Relaxed structures: Pnma YScO3(100) on F-43m AlP(110)

1 cell of YScO3(100) on 2 of AlP(110), with [001] along [001]; the film is strained by +0.9% and −2.1% in the plane and +0.5% along its normal. The learned potential PET-MAD placed the film on the substrate, for up to three pairs of terminations. DFT then relaxed up to 6 Å on each side of the interface, with the rest of the substrate held and the rest of the film rigid, and the same atoms of each slab alone.

The strained slab of Pnma YScO3(100) alone (42 O, 14 Sc and 14 Y atoms), relaxed in r2SCAN+rVV10:
70
Lattice="0 5.4636 0 -7.7267 0 0 0 0 32" pbc="T T F"
O -3.715 0.635 6.595
O -0.146 0.634 6.598
O -1.93 3.221 6.996
Y -5.793 5.443 7.259
Sc -3.74 2.442 7.457
Sc -0.12 2.442 7.457
O -5.793 2.113 7.606
Y -1.932 5.271 7.627
O -7.217 4.208 8.544
O -4.368 4.208 8.544
O -3.377 1.592 9.218
O -0.481 1.594 9.22
Y -5.794 2.748 9.872
O -1.929 4.609 9.892
Sc -3.842 5.312 10.257
Sc -0.016 5.312 10.253
O -5.792 0.571 10.495
Y -1.93 2.518 10.659
O -7.216 3.659 11.387
O -4.374 3.658 11.387
O -3.348 0.912 12.027
O -0.494 0.912 12.031
O -1.933 3.322 12.795
Y -5.801 5.257 12.758
Sc -7.725 2.612 13.128
Sc -3.863 2.611 13.128
O -5.793 1.903 13.462
Y -1.922 5.428 13.494
O -7.23 4.316 14.223
O -4.376 4.311 14.227
O -3.367 1.583 14.905
O -0.513 1.582 14.901
Y -5.786 2.7 15.634
O -1.928 4.636 15.666
Sc -7.724 5.346 15.998
Sc -3.862 5.345 15.999
O -5.795 0.592 16.332
Y -1.939 2.526 16.368
O -7.208 3.648 17.102
O -4.357 3.642 17.096
O -3.348 0.912 17.771
O -0.494 0.912 17.775
O -1.933 3.322 18.539
Y -5.801 5.257 18.503
Sc -7.725 2.612 18.873
Sc -3.863 2.611 18.873
O -5.793 1.903 19.206
Y -1.922 5.428 19.239
O -7.23 4.316 19.967
O -4.376 4.311 19.971
O -3.35 1.565 20.606
O -0.51 1.566 20.606
Y -5.794 2.708 21.349
O -1.933 4.655 21.485
Sc -7.708 5.379 21.744
Sc -3.883 5.378 21.739
O -5.795 0.616 22.108
Y -1.932 2.476 22.12
O -7.241 3.634 22.78
O -4.348 3.634 22.781
O -3.353 1.02 23.447
O -0.512 1.02 23.446
O -1.931 3.128 24.377
Y -5.793 5.426 24.378
Sc -7.608 2.791 24.54
Sc -3.98 2.791 24.541
Y -1.932 5.253 24.731
O -5.794 2.016 24.998
O -7.584 4.603 25.402
O -4.006 4.601 25.407
